Relaxed crystal structures

CuTe (Pmmn), relaxed in r2SCAN+rVV10:
{"group": "Pmmn", "origin": 2, "cell": {"a": 3.239, "b": 3.969, "c": 7.063}, "sites": [["Cu", "2b", 0.25, 0.75, 0.4651], ["Te", "2a", 0.25, 0.25, 0.2306]]}

RbTe (Pbam), relaxed in r2SCAN+rVV10:
{"group": "Pbam", "cell": {"a": 11.037, "b": 5.773, "c": 4.846}, "sites": [["Rb", "4h", 0.8656, 0.3321, 0.5], ["Te", "4g", 0.1041, 0.1432, 0]]}

CuTe (P42/mnm), relaxed in r2SCAN+rVV10:
{"group": "P4_2/mnm", "cell": {"a": 5.977, "c": 5.277}, "sites": [["Cu", "4d", 0, 0.5, 0.25], ["Te", "4f", 0.1684, 0.1684, 0]]}

LiTe (P42/mnm), no spin, relaxed in r2SCAN+rVV10:
{"group": "P4_2/mnm", "cell": {"a": 5.97, "c": 6.647}, "sites": [["Li", "4d", 0, 0.5, 0.25], ["Te", "4f", 0.1637, 0.1637, 0]]}

NaTe (P42/mnm), relaxed in r2SCAN+rVV10:
{"group": "P4_2/mnm", "cell": {"a": 6.322, "c": 7.963}, "sites": [["Na", "4d", 0, 0.5, 0.25], ["Te", "4f", 0.1549, 0.1549, 0]]}

NaTe (Pbam), relaxed in r2SCAN+rVV10:
{"group": "Pbam", "cell": {"a": 10.701, "b": 4.795, "c": 4.399}, "sites": [["Na", "4h", 0.8679, 0.326, 0.5], ["Te", "4g", 0.1159, 0.1566, 0]]}

NaTe (P21/c), relaxed in r2SCAN+rVV10:
{"group": "P2_1/c", "cell": {"a": 4.537, "b": 4.613, "c": 11.687, "beta": 108.47}, "sites": [["Na", "4e", 0.5102, 0.3765, 0.8671], ["Te", "4e", -0.0183, 0.1176, 0.1102]]}

CuTe (P21/c), relaxed in r2SCAN+rVV10:
{"group": "P2_1/c", "cell": {"a": 4.348, "b": 8.002, "c": 6.265, "beta": 121.11}, "sites": [["Cu", "4e", 0.2191, 0.8859, 0.5463], ["Te", "4e", 0.0961, 0.118, 0.1988]]}

KCuTe2 (I-4m2), relaxed in r2SCAN+rVV10:
{"group": "I-4m2", "cell": {"a": 4.587, "c": 10.786}, "sites": [["K", "2a", 0, 0, 0], ["Cu", "2c", 0, 0.5, 0.25], ["Te", "4e", 0, 0, 0.3655]]}

LiCuTe2 (Cmc21), no spin, relaxed in r2SCAN+rVV10:
{"group": "Cmc2_1", "cell": {"a": 4.399, "b": 10.926, "c": 8.044}, "sites": [["Li", "4a", 0, 0.1211, 0], ["Cu", "4a", 0, 0.3499, 0.2284], ["Te", "4a", 0, 0.2746, 0.7182], ["Te", "4a", 0, 0.4709, 0.9495]]}

KNaTe2 (Pmma), relaxed in r2SCAN+rVV10:
{"group": "Pmma", "cell": {"a": 9.668, "b": 4.634, "c": 5.884}, "sites": [["K", "2a", 0, 0, 0], ["Na", "2e", 0.25, 0, 0.4771], ["Te", "2d", 0, 0.5, 0.5], ["Te", "2f", 0.25, 0.5, 0.8367]]}

Cu2TeSe (P21), relaxed in r2SCAN+rVV10:
{"group": "P2_1", "cell": {"a": 4.227, "b": 7.738, "c": 6.001, "beta": 121.29}, "sites": [["Cu", "2a", 0.242, 0.884, 0.3276], ["Cu", "2a", 0.7882, 0.1237, 0.2254], ["Te", "2a", 0.09, 0.1178, 0.9477], ["Se", "2a", 0.909, 0.89, 0.5585]]}
